Relaxed structures: P213 CoSi(111) on P63/mmc K3Bi(0001)

1 cell of CoSi(111) on 1 of K3Bi(0001), with [1-10] along [11-20]; the film is strained by −1.0% and −1.0% in the plane and +0.9% along its normal. The learned potential PET-MAD placed the film on the substrate, for up to three pairs of terminations. DFT then relaxed up to 6 Å on each side of the interface, with the rest of the substrate held and the rest of the film rigid, and the same atoms of each slab alone.

The interface (5 Bi, 20 Co, 15 K and 20 Si atoms), relaxed in r2SCAN+rVV10:
60
Lattice="6.1286 0 0 -3.0643 5.3075 0 0 0 53.76" pbc="T T F"
K 0.005 3.541 7.221
Bi 3.071 1.774 8.988
K 0.007 0.003 9.061
K -0.004 3.537 10.868
K 3.064 1.769 12.672
K 0 0 14.487
Bi 0 3.538 14.487
K 3.064 1.769 16.302
K 0 3.538 18.101
K 0 0 19.915
Bi 3.064 1.769 19.915
K 0 3.538 21.73
K 3.064 1.769 23.529
K 0 0 25.344
Bi 0 3.538 25.344
K 3.064 1.769 27.159
K -0.017 3.542 29.05
K 3.02 1.781 32.249
K 6.088 0.014 32.415
Bi -0.043 3.551 32.558
Co 0.609 2.227 34.77
Co -1.518 3.651 34.769
Co 0.778 4.781 34.769
Si 2.015 0.586 35.314
Si 4.561 1.513 35.315
Si 2.485 3.254 35.313
Co 6.085 0.015 36.087
Si -0.043 3.553 36.443
Co 3.686 0.405 37.18
Co 1.494 1.898 37.181
Co 3.883 3.049 37.181
Si -0.612 1.458 37.944
Si 2.055 4.107 37.944
Si -1.572 5.093 37.943
Co -0.044 3.552 38.706
Si 3.022 1.784 38.91
Co 4.555 0.165 39.719
Co 0.853 1.264 39.719
Co 3.655 3.921 39.719
Si -0.998 2.334 40.506
Si 1.49 3.335 40.506
Si -0.621 4.99 40.505
Co 3.021 1.784 41.218
Si 6.085 0.014 41.452
Co 0.598 2.158 42.259
Co -1.571 3.694 42.26
Co 0.843 4.804 42.26
Si 2.067 0.563 43.039
Si 4.557 1.567 43.041
Si 2.441 3.222 43.041
Co 6.087 0.014 43.724
Si -0.043 3.553 43.975
Co 3.695 0.441 44.808
Co 1.521 1.874 44.806
Co 3.849 3.04 44.808
Si -0.593 1.469 45.641
Si 2.04 4.121 45.644
Si -1.571 5.074 45.64
Co -0.042 3.552 46.108
Si 3.016 1.789 46.575

The slab of P63/mmc K3Bi(0001) alone (5 Bi and 15 K atoms), relaxed in r2SCAN+rVV10:
20
Lattice="6.1286 0 0 -3.0643 5.3075 0 0 0 38.4" pbc="T T F"
K 0.005 3.541 6.507
K 0.007 0.003 8.347
Bi 3.071 1.774 8.274
K -0.004 3.537 10.154
K 3.064 1.769 11.958
K 0 0 13.773
Bi 0 3.538 13.773
K 3.064 1.769 15.588
K 0 3.538 17.386
K 0 0 19.201
Bi 3.064 1.769 19.201
K 0 3.538 21.016
K 3.064 1.769 22.814
K 0 0 24.629
Bi 0 3.538 24.629
K 3.064 1.769 26.444
K 0.007 3.54 28.25
K 3.064 5.302 30.037
Bi 3.063 1.766 30.131
K -0.014 3.522 31.893

The strained slab of P213 CoSi(111) alone (20 Co and 20 Si atoms), relaxed in r2SCAN+rVV10:
40
Lattice="6.1286 0 0 -3.0643 5.3075 0 0 0 25.6" pbc="T T F"
Co 0.579 2.246 6.908
Co -1.487 3.665 6.908
Co 0.774 4.745 6.909
Si 2.01 0.593 7.336
Si 4.555 1.503 7.336
Si 2.494 3.253 7.335
Co 6.084 0.014 8.195
Si -0.045 3.552 8.551
Co 3.688 0.423 9.269
Co 1.507 1.884 9.269
Co 3.863 3.042 9.269
Si -0.61 1.457 10.024
Si 2.051 4.11 10.024
Si -1.576 5.088 10.024
Co -0.045 3.552 10.793
Si 3.02 1.783 10.994
Co 4.553 0.164 11.809
Co 0.851 1.265 11.809
Co 3.656 3.921 11.809
Si -1 2.333 12.593
Si 1.489 3.334 12.593
Si -0.623 4.99 12.593
Co 3.02 1.783 13.305
Si 6.083 0.014 13.539
Co 0.596 2.158 14.346
Co -1.572 3.693 14.347
Co 0.841 4.804 14.347
Si 2.065 0.563 15.127
Si 4.556 1.567 15.128
Si 2.44 3.222 15.128
Co 6.086 0.014 15.812
Si -0.044 3.553 16.062
Co 3.694 0.44 16.895
Co 1.519 1.874 16.893
Co 3.848 3.039 16.895
Si -0.595 1.468 17.728
Si 2.039 4.121 17.732
Si -1.572 5.073 17.727
Co -0.043 3.552 18.195
Si 3.015 1.789 18.662

The interface (5 Bi, 20 Co, 15 K and 20 Si atoms), relaxed in r2SCAN+rVV10:
60
Lattice="6.1286 0 0 -3.0643 5.3075 0 0 0 51.84" pbc="T T F"
K 0.005 3.541 6.559
Bi 3.071 1.774 8.326
K 0.007 0.003 8.399
K -0.004 3.537 10.206
K 3.064 1.769 12.01
K 0 0 13.825
Bi 0 3.538 13.825
K 3.064 1.769 15.64
K 0 3.538 17.439
K 0 0 19.253
Bi 3.064 1.769 19.253
K 0 3.538 21.068
K 3.064 1.769 22.867
K 0 0 24.682
Bi 0 3.538 24.682
K 3.064 1.769 26.496
K 0.022 3.566 28.257
Bi 3.118 1.854 30.113
K 0.055 0.087 30.874
K 0.059 3.643 31.584
Si 3.134 1.887 32.968
Co 4.713 0.293 33.917
Co 0.961 1.315 33.916
Co 3.723 4.051 33.919
Si -0.913 2.458 34.471
Si 1.595 3.406 34.469
Si -0.479 5.104 34.465
Co 3.13 1.887 35.343
Si 0.067 0.118 35.626
Co 0.721 2.284 36.356
Co -1.45 3.777 36.356
Co 0.929 4.91 36.354
Si 2.168 0.668 37.138
Si 4.668 1.664 37.137
Si 2.557 3.331 37.138
Co 0.066 0.119 37.873
Si 0.067 3.658 38.086
Co 3.776 0.49 38.916
Co 1.598 2.028 38.917
Co 4.019 3.147 38.916
Si -0.512 1.557 39.691
Si 2.176 4.208 39.692
Si -1.464 5.209 39.692
Co 0.068 3.658 40.38
Si 3.13 1.889 40.64
Co 4.668 0.262 41.436
Co 0.953 1.37 41.435
Co 3.771 4.033 41.435
Si -0.883 2.444 42.24
Si 1.596 3.443 42.24
Si -0.51 5.089 42.239
Co 3.132 1.888 42.9
Si 0.068 0.121 43.159
Co 0.741 2.286 43.962
Co -1.459 3.764 43.96
Co 0.921 4.928 43.961
Si 2.154 0.625 44.794
Si 4.717 1.675 44.791
Si 2.526 3.371 44.792
Co 0.068 0.12 45.294

The strained slab of P213 CoSi(111) alone (20 Co and 20 Si atoms), relaxed in r2SCAN+rVV10:
40
Lattice="6.1286 0 0 -3.0643 5.3075 0 0 0 25.6" pbc="T T F"
Si 3.137 1.897 6.646
Co 4.719 0.296 7.522
Co 0.965 1.323 7.521
Co 3.733 4.061 7.524
Si -0.9 2.476 8.03
Si 1.588 3.412 8.031
Si -0.466 5.1 8.029
Co 3.138 1.893 8.957
Si 0.074 0.125 9.202
Co 0.733 2.287 9.939
Co -1.447 3.779 9.94
Co 0.936 4.92 9.939
Si 2.176 0.669 10.728
Si 4.68 1.671 10.727
Si 2.559 3.339 10.728
Co 0.074 0.124 11.453
Si 0.075 3.662 11.668
Co 3.784 0.495 12.503
Co 1.606 2.033 12.504
Co 4.026 3.152 12.504
Si -0.504 1.562 13.279
Si 2.183 4.213 13.279
Si -1.457 5.214 13.279
Co 0.075 3.663 13.968
Si 3.138 1.894 14.227
Co 4.676 0.267 15.023
Co 0.96 1.375 15.023
Co 3.778 4.038 15.022
Si -0.876 2.449 15.827
Si 1.604 3.447 15.828
Si -0.503 5.094 15.827
Co 3.139 1.893 16.487
Si 0.075 0.126 16.747
Co 0.749 2.291 17.549
Co -1.452 3.769 17.548
Co 0.929 4.933 17.549
Si 2.162 0.63 18.382
Si 4.724 1.68 18.378
Si 2.533 3.376 18.379
Co 0.075 0.126 18.882
